Relaxed structures: Pm-3m TbZn(110) on R-3 Pd20Te7(11-20)

9 cells of TbZn(110) on 2 of Pd20Te7(11-20), with [001] along [1-102]; the film is strained by +1.2% and −4.6% in the plane and +1.6% along its normal. The learned potential PET-MAD placed the film on the substrate, for up to three pairs of terminations. DFT then relaxed up to 6 Å on each side of the interface, with the rest of the substrate held and the rest of the film rigid, and the same atoms of each slab alone.

The interface (80 Pd, 45 Tb, 28 Te and 45 Zn atoms), relaxed in r2SCAN+rVV10:
198
Lattice="-2.4112 9.8793 0 -15.6376 0 0 0 0 38.4" pbc="T T F"
Te -14.255 3.318 7.629
Te -6.436 3.318 7.629
Pd -15.711 1.157 8.085
Pd -7.893 1.157 8.085
Pd -12.604 5.218 8.303
Pd -4.785 5.218 8.303
Te -10.45 1.668 8.375
Te -2.631 1.668 8.375
Pd -8.795 3.92 8.554
Pd -0.977 3.92 8.554
Pd -13.983 9.185 8.615
Pd -6.164 9.185 8.615
Te -16.722 8.837 8.975
Te -8.903 8.837 8.975
Pd -15.366 6.449 9.203
Pd -7.547 6.449 9.203
Pd -10.37 6.494 9.371
Pd -2.551 6.494 9.371
Pd -13.325 1.481 9.487
Pd -5.506 1.481 9.487
Pd -11.379 9.234 9.893
Pd -3.56 9.234 9.893
Pd -11.166 3.679 9.981
Pd -3.347 3.679 9.981
Te -12.913 7.095 10.011
Te -5.094 7.095 10.011
Pd -14.211 4.114 10.261
Pd -6.393 4.114 10.261
Pd -16.066 2.032 10.591
Pd -8.248 2.032 10.591
Pd -10.973 1.041 10.971
Pd -3.155 1.041 10.971
Pd -14.986 8.72 11.038
Pd -7.167 8.72 11.038
Te -16.797 4.958 11.057
Te -8.978 4.958 11.057
Pd -17.461 7.754 11.754
Pd -9.643 7.754 11.754
Pd -11.637 5.608 11.966
Pd -3.818 5.608 11.966
Te -12.771 2.91 12.051
Te -4.952 2.91 12.051
Pd -14.478 6.124 12.249
Pd -6.66 6.124 12.249
Pd -14.105 0.725 12.364
Pd -6.287 0.725 12.364
Pd -12.455 8.274 12.438
Pd -4.636 8.274 12.438
Te -8.984 0.815 12.681
Te -1.165 0.815 12.681
Pd -10.332 3.261 12.919
Pd -2.514 3.261 12.919
Pd -15.321 3.396 12.889
Pd -7.502 3.396 12.889
Te -15.466 8.221 13.575
Te -7.647 8.221 13.575
Pd -11.579 0.568 13.759
Pd -3.769 0.601 13.759
Pd -9.062 5.747 13.761
Pd -16.935 5.768 13.791
Pd -5.248 4.351 14.217
Pd -10.138 8.973 14.25
Pd -2.305 9.006 14.23
Pd -13.168 4.484 14.27
Te -11.528 6.561 14.386
Te -3.845 6.559 14.445
Pd -14.154 1.833 15.041
Pd -6.395 1.731 15.078
Pd -1.465 1.779 15.146
Pd -9.331 1.612 15.229
Te -7.835 3.989 15.435
Pd -6.718 6.451 15.392
Te -15.601 4.085 15.491
Pd -14.78 6.584 15.543
Pd -10.617 4.16 15.552
Pd -2.8 4.249 15.636
Pd -12.691 8.648 15.576
Pd -4.717 8.834 15.601
Pd -7.629 9.242 16.011
Pd -15.411 9.314 16.073
Te -11.819 1.892 16.235
Te -3.96 1.843 16.272
Pd -9.581 7.032 16.333
Pd -1.901 7.246 16.309
Te -15.534 0.167 16.752
Pd -12.366 6.002 16.847
Te -10.283 9.766 16.781
Pd -5.671 3.789 17.007
Te -6.144 7.716 17.619
Pd -14.918 2.696 17.923
Te -13.978 7.765 17.881
Pd -10.296 0.535 18.002
Pd -8.607 2.78 18.028
Te -2.341 5.372 18.049
Pd -1.975 2.558 18.12
Pd -6.135 1.318 18.201
Pd -12.435 3.622 18.213
Te -10.173 5.11 18.177
Pd -7.579 5.443 18.258
Pd -3.673 8.374 18.358
Pd -16.487 8.399 18.645
Pd -3.426 0.3 18.703
Pd -11.271 8.005 18.726
Pd -8.485 8.348 18.703
Pd -4.878 5.7 18.753
Pd -14.623 5.27 18.89
Pd -12.905 1.088 19.263
Pd -4.28 3.068 19.482
Zn -8.26 0.596 19.777
Tb -15.817 0.86 19.81
Tb -6.83 3.368 20.133
Tb -10.74 2.506 20.159
Zn -13.878 3.206 20.391
Tb -12.231 5.756 20.372
Tb -1.156 4.121 20.48
Tb -2.518 7.251 20.598
Tb -13.236 9.034 20.603
Tb -5.359 0.326 20.718
Tb -6.89 6.837 20.666
Zn -2.743 1.744 20.837
Zn -9.23 4.99 20.799
Zn -15.207 6.757 20.848
Zn -9.819 7.609 20.793
Zn -4.838 8.996 20.818
Zn -16.058 9.29 21.006
Zn -4.463 5.055 21.082
Zn -0.756 2.311 22.811
Zn -2.463 9.38 22.836
Tb -13.461 1.583 22.896
Zn -11.6 3.96 22.886
Zn -6.534 4.769 23.046
Tb -8.774 2.68 23.14
Tb -14.493 4.78 23.108
Zn -1.709 5.862 23.086
Zn -12.4 7.073 23.113
Tb -10.401 9.343 23.09
Zn -10.782 0.477 23.237
Tb -3.656 3.565 23.206
Zn -7.552 8.252 23.2
Zn -5.953 1.669 23.276
Tb -9.484 6.028 23.308
Tb -4.573 7.014 23.308
Tb -2.929 0.368 23.359
Tb -15.312 8.082 23.399
Zn -8.31 1.029 25.736
Tb -0.491 1.029 25.736
Tb -11.184 2.127 25.736
Zn -3.365 2.127 25.736
Zn -14.058 3.224 25.736
Tb -6.239 3.224 25.736
Zn -9.113 4.322 25.736
Tb -1.294 4.322 25.736
Tb -11.988 5.42 25.736
Zn -4.169 5.42 25.736
Zn -14.862 6.517 25.736
Tb -7.043 6.517 25.736
Zn -9.917 7.615 25.736
Tb -2.098 7.615 25.736
Tb -12.791 8.713 25.736
Zn -4.972 8.713 25.736
Zn -15.665 9.81 25.736
Tb -7.847 9.81 25.736
Zn -10.776 0.482 28.317
Tb -2.963 0.479 28.268
Tb -13.656 1.577 28.268
Zn -5.831 1.579 28.317
Tb -8.712 2.675 28.268
Zn -0.886 2.677 28.317
Zn -11.579 3.775 28.317
Tb -3.767 3.772 28.268
Tb -14.46 4.87 28.268
Zn -6.635 4.872 28.317
Tb -9.515 5.968 28.268
Zn -1.69 5.97 28.317
Zn -12.383 7.068 28.317
Tb -4.571 7.066 28.268
Tb -15.264 8.163 28.268
Zn -7.438 8.166 28.317
Tb -10.319 9.261 28.268
Zn -2.494 9.263 28.317
Zn -8.31 1.027 30.783
Tb -0.488 1.025 30.811
Tb -11.181 2.123 30.811
Zn -3.365 2.124 30.783
Zn -14.058 3.222 30.783
Tb -6.236 3.22 30.811
Zn -9.114 4.32 30.783
Tb -1.291 4.318 30.811
Tb -11.984 5.416 30.811
Zn -4.169 5.418 30.783
Zn -14.862 6.515 30.783
Tb -7.04 6.513 30.811
Zn -9.917 7.613 30.783
Tb -2.095 7.611 30.811
Tb -12.788 8.709 30.811
Zn -4.973 8.711 30.783
Zn -15.666 9.808 30.783
Tb -7.843 9.806 30.811

The strained slab of Pm-3m TbZn(110) alone (45 Tb and 45 Zn atoms), relaxed in r2SCAN+rVV10:
90
Lattice="-2.4112 9.8793 0 -15.6376 0 0 0 0 24" pbc="T T F"
Zn -8.34 1.035 7.014
Tb -0.511 1.031 6.977
Tb -11.214 2.127 6.977
Zn -3.391 2.122 7.017
Zn -14.086 3.226 7.011
Tb -6.268 3.224 6.978
Zn -9.142 4.325 7.015
Tb -1.318 4.323 6.976
Tb -12.019 5.42 6.977
Zn -4.193 5.409 7.012
Zn -14.894 6.529 7.015
Tb -7.062 6.519 6.976
Zn -9.942 7.607 7.014
Tb -2.136 7.614 6.977
Tb -12.81 8.714 6.978
Zn -5.006 8.729 7.013
Zn -15.689 9.798 7.015
Tb -7.881 9.81 6.977
Zn -10.807 0.48 9.435
Zn -5.864 1.579 9.436
Zn -0.918 2.676 9.435
Zn -11.612 3.775 9.435
Zn -6.666 4.871 9.436
Zn -1.723 5.969 9.434
Zn -12.415 7.066 9.437
Zn -7.471 8.165 9.435
Zn -2.526 9.263 9.436
Tb -2.99 0.481 9.502
Tb -13.682 1.579 9.499
Tb -8.739 2.676 9.501
Tb -3.793 3.773 9.501
Tb -14.487 4.872 9.499
Tb -9.541 5.969 9.499
Tb -4.598 7.067 9.498
Tb -15.29 8.164 9.502
Tb -10.346 9.262 9.501
Zn -8.34 1.029 12.007
Tb -0.521 1.029 12.007
Tb -11.214 2.127 12.007
Zn -3.395 2.127 12.007
Zn -14.088 3.225 12.007
Tb -6.269 3.225 12.007
Zn -9.144 4.322 12.007
Tb -1.325 4.322 12.007
Tb -12.018 5.42 12.007
Zn -4.199 5.42 12.007
Zn -14.892 6.518 12.007
Tb -7.073 6.518 12.007
Zn -9.947 7.615 12.007
Tb -2.128 7.615 12.007
Tb -12.822 8.713 12.007
Zn -5.003 8.713 12.007
Zn -15.696 9.811 12.007
Tb -7.877 9.811 12.007
Tb -2.994 0.48 14.538
Tb -13.687 1.577 14.538
Tb -8.742 2.675 14.538
Tb -3.797 3.773 14.538
Tb -14.49 4.87 14.538
Tb -9.546 5.968 14.538
Tb -4.601 7.066 14.538
Tb -15.294 8.164 14.538
Tb -10.349 9.261 14.538
Zn -10.806 0.482 14.588
Zn -5.861 1.58 14.588
Zn -0.917 2.677 14.588
Zn -11.61 3.775 14.588
Zn -6.665 4.873 14.588
Zn -1.72 5.971 14.588
Zn -12.413 7.068 14.588
Zn -7.469 8.166 14.588
Zn -2.524 9.264 14.588
Zn -8.34 1.027 17.054
Tb -0.518 1.025 17.082
Tb -11.211 2.123 17.082
Zn -3.396 2.125 17.054
Zn -14.088 3.222 17.054
Tb -6.266 3.221 17.082
Zn -9.144 4.32 17.054
Tb -1.322 4.318 17.082
Tb -12.015 5.416 17.082
Zn -4.199 5.418 17.054
Zn -14.892 6.516 17.054
Tb -7.07 6.514 17.082
Zn -9.948 7.613 17.054
Tb -2.125 7.611 17.082
Tb -12.818 8.709 17.082
Zn -5.003 8.711 17.054
Zn -15.696 9.809 17.054
Tb -7.874 9.807 17.082

The interface (80 Pd, 45 Tb, 28 Te and 45 Zn atoms), relaxed in r2SCAN+rVV10:
198
Lattice="-2.4112 9.8793 0 -15.6376 0 0 0 0 38.4" pbc="T T F"
Te -10.148 1.684 7.661
Te -2.329 1.684 7.661
Pd -14.011 9.336 7.803
Pd -6.192 9.336 7.803
Pd -16.573 4.033 7.902
Pd -8.754 4.033 7.902
Te -16.705 9.033 8.381
Te -8.886 9.033 8.381
Pd -10.473 6.435 8.611
Pd -2.654 6.435 8.611
Pd -15.555 6.619 8.635
Pd -7.736 6.619 8.635
Pd -13.232 1.54 8.837
Pd -5.414 1.54 8.837
Pd -11.471 9.136 8.928
Pd -3.652 9.136 8.928
Pd -11.32 3.719 8.988
Pd -3.501 3.719 8.988
Te -12.983 6.909 9.053
Te -5.165 6.909 9.053
Pd -15.891 1.819 9.449
Pd -8.072 1.819 9.449
Pd -14.167 4.257 9.368
Pd -6.348 4.257 9.368
Pd -10.845 1.136 10.168
Pd -3.026 1.136 10.168
Te -16.808 4.934 10.277
Te -8.989 4.934 10.277
Pd -14.746 8.761 10.298
Pd -6.927 8.761 10.298
Pd -17.39 7.901 10.812
Pd -9.571 7.901 10.812
Te -12.778 2.949 11.12
Te -4.959 2.949 11.12
Pd -11.678 5.57 11.113
Pd -3.859 5.57 11.113
Pd -14.073 0.723 11.519
Pd -6.255 0.723 11.519
Pd -14.498 6.125 11.479
Pd -6.679 6.125 11.479
Pd -12.326 8.273 11.566
Pd -4.507 8.273 11.566
Te -8.907 0.868 11.809
Te -1.088 0.868 11.809
Pd -15.341 3.32 11.978
Pd -7.522 3.32 11.978
Pd -10.352 3.235 12.123
Pd -2.533 3.235 12.123
Te -15.466 8.221 12.717
Te -7.647 8.221 12.717
Pd -11.505 0.46 12.906
Pd -3.686 0.46 12.906
Pd -16.962 5.799 12.916
Pd -9.143 5.799 12.916
Pd -5.335 4.449 13.334
Pd -13.143 4.475 13.312
Pd -10.111 9.02 13.377
Pd -2.292 9.02 13.377
Te -3.78 6.582 13.546
Te -11.626 6.643 13.585
Pd -9.168 1.725 14.239
Pd -14.159 1.774 14.174
Pd -6.354 1.688 14.251
Pd -1.49 1.677 14.345
Te -15.657 3.996 14.511
Te -7.816 4.071 14.555
Pd -2.835 4.23 14.732
Pd -6.835 6.548 14.709
Pd -4.764 8.761 14.716
Pd -10.68 4.321 14.773
Pd -14.74 6.467 14.761
Pd -12.473 9.069 15.104
Pd -15.449 9.233 15.11
Te -11.64 1.827 15.345
Pd -7.498 9.224 15.307
Te -3.967 1.859 15.383
Pd -9.586 7.195 15.484
Pd -17.401 7.284 15.681
Pd -13.375 3.989 16.047
Te -10.06 9.777 16.02
Te -2.625 9.805 16.021
Pd -5.548 3.872 16.06
Pd -4.386 6.388 16.087
Pd -12.18 6.452 16.183
Pd -9.395 2.684 16.779
Pd -13.652 1.25 16.992
Te -14.149 7.918 16.964
Pd -2.915 0.217 17.194
Te -2.325 5.111 17.254
Te -6.469 7.616 17.286
Te -10.319 5.115 17.417
Pd -11.173 0.391 17.902
Te -7.044 3.186 18.136
Te -14.812 3.29 18.147
Pd -15.455 5.925 18.081
Pd -16.495 8.56 18.216
Pd -1.823 2.663 18.312
Pd -9.184 7.452 18.3
Pd -4.497 2.362 18.421
Pd -3.741 7.929 18.4
Pd -8.397 0.721 18.478
Pd -4.581 5.137 18.551
Pd -0.285 0.589 18.679
Pd -12.693 5.262 18.784
Pd -7.909 9.748 18.805
Pd -12.015 8.023 18.9
Pd -10.671 2.736 19.208
Pd -7.145 5.789 19.297
Zn -1.735 6.585 19.744
Tb -13.269 1.296 19.88
Tb -2.838 0.223 20.023
Tb -14.701 7.992 20.207
Zn -10.366 0.366 20.337
Tb -9.72 5.663 20.399
Tb -3.085 3.723 20.515
Zn -7.456 7.914 20.565
Zn -2.2 8.981 20.62
Tb -10.096 9.064 20.632
Zn -5.46 1.6 20.723
Zn -0.582 2.141 20.733
Zn -5.951 4.203 20.746
Tb -14.838 4.761 20.738
Tb -4.601 6.855 20.699
Tb -8.441 2.574 20.752
Zn -12.036 3.832 20.903
Zn -12.344 6.554 20.984
Zn -13.86 2.817 22.777
Zn -15.551 9.55 22.781
Zn -3.146 1.717 22.858
Tb -11.066 1.846 22.925
Tb -7.009 6.137 22.935
Tb -1.833 7.19 22.948
Zn -9.803 7.296 23.042
Tb -0.283 0.668 23.137
Zn -4.044 5.128 23.106
Zn -14.598 6.4 23.086
Tb -12.623 8.548 23.114
Zn -4.812 8.492 23.123
Tb -7.654 9.496 23.096
Zn -8.138 0.792 23.167
Zn -9.054 4.072 23.22
Tb -5.978 2.902 23.289
Tb -1.148 3.959 23.289
Tb -11.86 5.142 23.374
Zn -10.635 0.209 25.667
Tb -2.816 0.209 25.667
Tb -13.509 1.307 25.667
Zn -5.691 1.307 25.667
Tb -8.565 2.405 25.667
Zn -0.746 2.405 25.667
Zn -11.439 3.502 25.667
Tb -3.62 3.502 25.667
Tb -14.313 4.6 25.667
Zn -6.494 4.6 25.667
Tb -9.368 5.698 25.667
Zn -1.55 5.698 25.667
Zn -12.243 6.795 25.667
Tb -4.424 6.795 25.667
Tb -15.117 7.893 25.667
Zn -7.298 7.893 25.667
Tb -10.172 8.991 25.667
Zn -2.353 8.991 25.667
Zn -8.157 0.76 28.248
Tb -0.344 0.757 28.199
Tb -11.037 1.855 28.199
Zn -3.212 1.857 28.248
Zn -13.905 2.955 28.248
Tb -6.093 2.953 28.199
Zn -8.96 4.053 28.248
Tb -1.148 4.05 28.199
Tb -11.841 5.148 28.199
Zn -4.016 5.151 28.248
Zn -14.709 6.248 28.248
Tb -6.896 6.246 28.199
Zn -9.764 7.346 28.248
Tb -1.952 7.343 28.199
Tb -12.645 8.441 28.199
Zn -4.819 8.444 28.248
Zn -15.512 9.541 28.248
Tb -7.7 9.539 28.199
Zn -10.636 0.207 30.714
Tb -2.813 0.205 30.742
Tb -13.506 1.303 30.742
Zn -5.691 1.305 30.714
Tb -8.561 2.401 30.742
Zn -0.746 2.402 30.714
Zn -11.439 3.5 30.714
Tb -3.617 3.498 30.742
Tb -14.31 4.596 30.742
Zn -6.495 4.598 30.714
Tb -9.365 5.694 30.742
Zn -1.55 5.696 30.714
Zn -12.243 6.793 30.714
Tb -4.421 6.791 30.742
Tb -15.114 7.889 30.742
Zn -7.298 7.891 30.714
Tb -10.169 8.987 30.742
Zn -2.354 8.989 30.714

The interface (80 Pd, 45 Tb, 28 Te and 45 Zn atoms), relaxed in r2SCAN+rVV10:
198
Lattice="-2.4112 9.8793 0 -15.6376 0 0 0 0 36" pbc="T T F"
Te -15.774 4.087 6.573
Te -7.955 4.087 6.573
Pd -9.399 1.533 6.782
Pd -1.58 1.533 6.782
Pd -14.539 1.626 6.996
Pd -6.72 1.626 6.996
Pd -14.527 6.403 7.034
Pd -6.708 6.403 7.034
Pd -12.76 8.741 7.116
Pd -4.941 8.741 7.116
Te -11.934 1.841 7.202
Te -4.115 1.841 7.202
Pd -10.488 4.129 7.372
Pd -2.669 4.129 7.372
Pd -17.176 6.748 7.538
Pd -9.357 6.748 7.538
Pd -15.434 9.137 7.489
Pd -7.615 9.137 7.489
Te -10.274 9.26 7.702
Te -2.455 9.26 7.702
Pd -13.441 3.949 8.09
Pd -5.623 3.949 8.09
Pd -12.061 6.273 8.163
Pd -4.242 6.273 8.163
Pd -16.15 2.896 8.962
Pd -8.331 2.896 8.962
Pd -10.433 0.745 9.228
Pd -2.614 0.745 9.228
Te -14.005 7.822 9.278
Te -6.186 7.822 9.278
Pd -13.265 1.218 9.546
Pd -5.446 1.218 9.546
Pd -15.329 5.61 9.612
Pd -7.51 5.61 9.612
Pd -11.346 3.379 9.897
Pd -3.528 3.379 9.897
Te -10.202 5.771 9.857
Te -2.383 5.771 9.857
Pd -16.587 8.36 10.044
Pd -8.769 8.36 10.044
Pd -11.509 8.333 10.102
Pd -3.69 8.333 10.102
Te -14.233 3.287 10.743
Te -6.414 3.287 10.743
Pd -15.734 0.891 10.946
Pd -7.915 0.891 10.946
Pd -12.806 5.53 10.958
Pd -4.988 5.53 10.958
Pd -8.906 4.08 11.439
Pd -1.087 4.08 11.439
Pd -14.362 9.419 11.449
Pd -6.544 9.419 11.449
Te -10.402 1.658 11.638
Te -2.583 1.658 11.638
Pd -15.613 6.643 12.278
Pd -10.606 6.726 12.287
Pd -7.757 6.746 12.28
Pd -2.809 6.704 12.35
Te -16.93 9.055 12.489
Te -9.116 9.115 12.608
Pd -13.398 1.623 12.748
Pd -5.565 1.67 12.669
Pd -11.31 3.78 12.863
Pd -11.789 9.357 12.923
Pd -3.577 3.792 12.998
Pd -4.082 9.295 12.997
Te -13.133 7.07 13.114
Pd -14.25 4.297 13.191
Pd -6.443 4.368 13.151
Te -5.305 6.932 13.309
Pd -0.722 2.262 13.476
Pd -8.534 2.268 13.592
Te -1.285 4.89 13.996
Te -9.112 5.065 13.985
Pd -14.876 8.864 14.106
Pd -6.931 8.911 14.164
Pd -10.925 1.155 14.701
Pd -9.593 7.649 14.787
Pd -17.417 7.827 14.813
Pd -11.772 5.656 14.879
Pd -3.017 1.25 14.952
Te -12.743 3.042 14.995
Pd -6.719 0.643 15.097
Te -5.161 2.849 15.083
Pd -14.947 6.072 15.229
Te -0.511 0.432 15.395
Pd -12.535 8.287 15.435
Pd -5.143 5.488 15.538
Pd -7.531 3.954 15.805
Pd -15.418 3.085 15.976
Pd -2.81 3.811 16.03
Pd -13.517 0.767 16.071
Pd -4.932 8.489 16.108
Te -8.906 1.769 16.388
Pd -9.619 5.501 16.718
Te -3.055 6.556 16.736
Te -7.737 8.765 16.738
Te -15.118 8.158 16.774
Pd -13.445 4.724 17.047
Pd -10.491 9.1 17.083
Pd -4.64 1.384 17.349
Pd -7.007 6.322 17.323
Pd -10.999 0.262 17.407
Pd -11.091 3.122 17.381
Te -11.731 6.731 17.51
Tb -1.896 1.823 17.715
Pd -16.407 4.966 17.7
Pd -17.662 9.178 17.766
Pd -5.928 3.846 18.047
Tb -13.759 2.389 18.435
Tb -8.637 3.984 18.815
Tb -4.561 8.18 18.922
Tb -7.257 0.98 19.041
Tb -3.457 4.752 19.062
Tb -9.132 7.28 19.154
Tb -14.356 6.062 19.264
Zn -12.078 8.863 19.283
Zn -11.699 4.546 19.385
Zn -17.262 7.089 19.35
Zn -10.691 1.669 19.513
Tb -15.238 9.326 19.542
Zn -6.37 5.879 19.63
Zn -6.992 9.677 19.582
Zn -4.695 2.32 19.686
Zn -16.215 3.559 19.722
Zn -0.186 0.668 19.754
Zn -2.381 0.185 21.329
Zn -3.036 3.07 21.526
Zn -13.832 4.211 21.516
Zn -4.043 6.504 21.501
Zn -13.111 1.363 21.632
Zn -8.215 2.18 21.649
Zn -8.787 5.453 21.613
Zn -9.796 8.872 21.649
Tb -11.761 6.598 21.748
Tb -5.989 4.155 21.772
Tb -16.759 5.488 21.844
Tb -10.962 3.346 21.878
Zn -14.656 7.621 21.899
Tb -6.799 7.689 21.895
Tb -17.657 8.688 21.874
Tb -12.64 9.869 21.91
Tb -5.257 1.016 22.117
Tb -15.892 2.164 22.063
Zn -15.531 0.529 24.402
Tb -7.713 0.529 24.402
Zn -10.587 1.627 24.402
Tb -2.768 1.627 24.402
Tb -13.461 2.725 24.402
Zn -5.642 2.725 24.402
Zn -16.335 3.823 24.402
Tb -8.516 3.823 24.402
Zn -11.39 4.92 24.402
Tb -3.572 4.92 24.402
Tb -14.265 6.018 24.402
Zn -6.446 6.018 24.402
Zn -17.139 7.116 24.402
Tb -9.32 7.116 24.402
Zn -12.194 8.213 24.402
Tb -4.375 8.213 24.402
Tb -15.068 9.311 24.402
Zn -7.25 9.311 24.402
Tb -5.24 1.078 26.934
Tb -15.933 2.175 26.934
Tb -10.989 3.273 26.934
Tb -6.044 4.371 26.934
Tb -16.737 5.468 26.934
Tb -11.793 6.566 26.934
Tb -6.848 7.664 26.934
Tb -17.541 8.762 26.934
Tb -12.596 9.859 26.934
Zn -13.053 1.08 26.984
Zn -8.108 2.178 26.984
Zn -3.163 3.276 26.984
Zn -13.856 4.373 26.984
Zn -8.912 5.471 26.984
Zn -3.967 6.569 26.984
Zn -14.66 7.666 26.984
Zn -9.715 8.764 26.984
Zn -4.771 9.862 26.984
Zn -15.532 0.527 29.449
Zn -10.587 1.625 29.449
Zn -5.642 2.723 29.449
Zn -16.335 3.82 29.449
Zn -11.391 4.918 29.449
Zn -6.446 6.016 29.449
Zn -17.139 7.114 29.449
Zn -12.194 8.211 29.449
Zn -7.25 9.309 29.449
Tb -7.709 0.526 29.478
Tb -2.765 1.623 29.478
Tb -13.458 2.721 29.478
Tb -8.513 3.819 29.478
Tb -3.568 4.916 29.478
Tb -14.261 6.014 29.478
Tb -9.317 7.112 29.478
Tb -4.372 8.21 29.478
Tb -15.065 9.307 29.478
